Relaxed crystal structures

Na3MoO3N (Pmn21), relaxed in r2SCAN:
{"group": "Pmn2_1", "cell": {"a": 7.281, "b": 6.204, "c": 5.554}, "sites": [["Na", "2a", 0, 0.1697, 0], ["Na", "4b", 0.2433, 0.329, 0.4976], ["Mo", "2a", 0, 0.8282, 0.4869], ["O", "2a", 0, 0.1101, 0.5849], ["O", "4b", 0.208, 0.6875, 0.5867], ["N", "2a", 0, 0.8251, 0.1759]]}

Na4MoO4 (C2/m), relaxed in r2SCAN:
{"group": "C2/m", "cell": {"a": 9.189, "b": 7.208, "c": 8.402, "beta": 107.13}, "sites": [["Na", "4g", 0, 0.243, 0], ["Na", "4i", 0.3171, 0, 0.1806], ["Na", "8j", 0.0932, 0.2403, 0.3791], ["Mo", "4i", 0.1971, 0, 0.7533], ["O", "4i", 0.0147, 0, 0.8109], ["O", "4i", 0.4112, 0, 0.7989], ["O", "8j", 0.1728, 0.2399, 0.6704]]}

Na2MoO3 (C2/m), relaxed in r2SCAN:
{"group": "C2/m", "cell": {"a": 5.565, "b": 9.406, "c": 5.655, "beta": 109.64}, "sites": [["Mo", "4g", 0, 0.1708, 0], ["Na", "2b", 0, 0.5, 0], ["Na", "2c", 0, 0, 0.5], ["Na", "4h", 0, 0.6579, 0.5], ["O", "4i", 0.2023, 0, 0.207], ["O", "8j", 0.2469, 0.3117, 0.2088]]}

Na5Li2Mo3O10 (C2/m), relaxed in r2SCAN:
{"group": "C2/m", "cell": {"a": 5.036, "b": 15.226, "c": 5.698, "beta": 107.68}, "sites": [["Mo", "2a", 0, 0, 0], ["Mo", "4g", 0, 0.2136, 0], ["Li", "4g", 0, 0.4082, 0], ["Na", "2d", 0, 0.5, 0.5], ["Na", "4h", 0, 0.1023, 0.5], ["Na", "4h", 0, 0.308, 0.5], ["O", "8j", 0.2212, 0.1037, 0.1912], ["O", "8j", 0.2402, 0.2964, 0.2299], ["O", "4i", 0.2704, 0.5, 0.207]]}

Na3ScMoO5 (C2/m), relaxed in r2SCAN:
{"group": "C2/m", "cell": {"a": 5.434, "b": 15.76, "c": 5.683, "beta": 108.44}, "sites": [["Na", "2a", 0, 0, 0], ["Sc", "4g", 0, 0.1979, 0], ["Mo", "4g", 0, 0.4025, 0], ["Na", "2d", 0, 0.5, 0.5], ["Na", "4h", 0, 0.0978, 0.5], ["Na", "4h", 0, 0.2972, 0.5], ["O", "8j", 0.2626, 0.1086, 0.2085], ["O", "8j", 0.2334, 0.3019, 0.2048], ["O", "4i", 0.21, 0.5, 0.2142]]}

Na5Sc3Mo2O10 (C2/m), relaxed in r2SCAN:
{"group": "C2/m", "cell": {"a": 5.457, "b": 15.24, "c": 5.742, "beta": 107.77}, "sites": [["Sc", "2a", 0, 0, 0], ["Sc", "4g", 0, 0.202, 0], ["Mo", "4g", 0, 0.4139, 0], ["Na", "2d", 0, 0.5, 0.5], ["Na", "4h", 0, 0.1019, 0.5], ["Na", "4h", 0, 0.3023, 0.5], ["O", "8j", 0.236, 0.0997, 0.2068], ["O", "8j", 0.2315, 0.3037, 0.2027], ["O", "4i", 0.2592, 0.5, 0.2356]]}

NaMoTe2 (R-3m), relaxed in r2SCAN:
{"group": "R-3m", "cell": {"a": 4.11, "c": 22.421}, "sites": [["Na", "3a", 0, 0, 0], ["Mo", "3b", 0, 0, 0.5], ["Te", "6c", 0, 0, 0.2369]]}

Na5Sc3Mo2Te10 (C2/m), relaxed in r2SCAN:
{"group": "C2/m", "cell": {"a": 7.236, "b": 20.964, "c": 7.856, "beta": 107.98}, "sites": [["Sc", "2a", 0, 0, 0], ["Sc", "4g", 0, 0.2003, 0], ["Mo", "4g", 0, 0.3997, 0], ["Na", "2d", 0, 0.5, 0.5], ["Na", "4h", 0, 0.0984, 0.5], ["Na", "4h", 0, 0.2989, 0.5], ["Te", "8j", 0.2466, 0.1005, 0.2179], ["Te", "8j", 0.2365, 0.3028, 0.2193], ["Te", "4i", 0.2275, 0.5, 0.2105]]}
